Relaxed structures: Pm-3m ScPt(110) on Fm-3m Au(110)

3 cells of ScPt(110) on 4 of Au(110), with [1-11] along [1-10]; the film is strained by +2.3% and +2.3% in the plane and −2.0% along its normal. The learned potential PET-MAD placed the film on the substrate, for up to three pairs of terminations. DFT then relaxed up to 6 Å on each side of the interface, with the rest of the substrate held and the rest of the film rigid, and the same atoms of each slab alone.

The interface (32 Au, 15 Pt and 15 Sc atoms), relaxed in r2SCAN+rVV10:
62
Lattice="5.8147 0 0 0 8.2232 0 0 0 34.56" pbc="T T F"
Au 1.46 2.052 6.684
Au 4.367 2.052 6.684
Au 1.46 6.164 6.684
Au 4.367 6.164 6.684
Au 0.004 4.108 7.943
Au 2.912 4.108 7.943
Au 0.004 8.22 7.943
Au 2.912 8.22 7.943
Au 1.458 2.054 9.527
Au 4.365 2.054 9.527
Au 1.458 6.166 9.527
Au 4.365 6.166 9.527
Au 0.002 0.001 10.941
Au 2.909 0.001 10.941
Au 0.002 4.112 10.941
Au 2.909 4.112 10.941
Au 4.361 2.048 12.393
Au 1.46 2.05 12.4
Au 1.447 6.187 12.413
Au 4.369 6.16 12.418
Au 0.024 4.132 13.836
Au 2.904 4.184 13.838
Au 2.921 8.15 13.86
Au 5.793 8.196 13.87
Au 4.324 2.119 15.245
Au 1.507 1.98 15.266
Au 1.42 6.171 15.456
Au 4.426 6.175 15.502
Au 0.144 3.932 16.718
Au 2.976 4.091 16.711
Au 5.688 0.271 16.799
Au 2.837 8.19 16.754
Sc 2.696 1.991 18.583
Sc 1.111 7.267 18.793
Sc 4.594 4.762 18.854
Pt 5.481 2.066 18.963
Pt 1.661 4.682 19.049
Pt 4.099 7.375 19.017
Pt 1.917 0.593 20.987
Pt 3.651 3.244 21.019
Sc 4.79 0.588 21.062
Sc 0.801 3.275 21.084
Sc 2.851 6.054 21.115
Pt 5.775 6.07 21.104
Sc 2.819 1.936 23.321
Pt 5.727 1.936 23.321
Pt 1.85 4.677 23.321
Sc 4.758 4.677 23.321
Sc 0.881 7.418 23.321
Pt 3.788 7.418 23.321
Pt 1.85 0.564 25.606
Sc 4.757 0.564 25.571
Sc 0.881 3.305 25.571
Pt 3.788 3.305 25.606
Sc 2.819 6.046 25.571
Pt 5.727 6.046 25.606
Pt 5.725 1.935 27.615
Pt 1.848 4.676 27.615
Pt 3.786 7.418 27.615
Sc 2.816 1.939 27.835
Sc 4.754 4.681 27.835
Sc 0.878 7.422 27.835

The strained slab of Pm-3m ScPt(110) alone (15 Pt and 15 Sc atoms), relaxed in r2SCAN+rVV10:
30
Lattice="5.8147 0 0 0 8.2232 0 0 0 22.4" pbc="T T F"
Sc 2.814 1.953 6.684
Sc 4.747 4.696 6.687
Sc 0.875 7.437 6.691
Pt 5.731 1.947 6.905
Pt 1.846 4.687 6.906
Pt 3.784 7.428 6.908
Pt 1.861 0.586 8.917
Pt 3.789 3.311 8.91
Pt 5.723 6.056 8.913
Sc 4.755 0.578 8.951
Sc 0.875 3.319 8.951
Sc 2.815 6.059 8.953
Sc 2.803 1.96 11.203
Pt 5.71 1.96 11.203
Pt 1.834 4.702 11.203
Sc 4.741 4.702 11.203
Sc 0.865 7.443 11.203
Pt 3.772 7.443 11.203
Pt 1.834 0.589 13.488
Sc 4.741 0.589 13.452
Sc 0.864 3.33 13.452
Pt 3.772 3.33 13.488
Sc 2.803 6.071 13.452
Pt 5.71 6.071 13.488
Pt 5.708 1.96 15.497
Pt 1.832 4.701 15.497
Pt 3.77 7.442 15.497
Sc 2.8 1.964 15.716
Sc 4.738 4.705 15.716
Sc 0.861 7.446 15.716
